Relaxed point defects in ReAl6 (Cmcm)

Each is one defect in a periodic cell, named by the atoms that it adds and removes. Nearby atoms may have rearranged, and its site needn't be the most stable one. Unless it was free, the lattice is the bulk crystal's, which may come from another functional.

One interstitial H atom (Al12HRe2), relaxed in r2SCAN with the lattice free:
15
Lattice="3.7748 -3.2856 -0.0309 7.5698 0.0225 -0.0087 -0.0104 0.072 9.0843" pbc="T T T"
Al 3.788 -0.872 0.839
Al 6.25 -1.912 2.114
Re 3.812 -3.006 2.186
Al 8.976 -1.894 2.289
Al 3.766 -0.843 3.539
Al 6.275 -0.258 4.382
Al 5.203 -3.126 4.473
Al 7.697 -2.37 5.436
H 3.036 -2.298 5.663
Re 7.6 -0.118 6.732
Al 5.227 -1.267 6.828
Al 2.474 -1.13 7.027
Al 7.602 -2.231 8.166
Al 10.015 -3.156 9.026
Al 5.11 -3.136 9.037
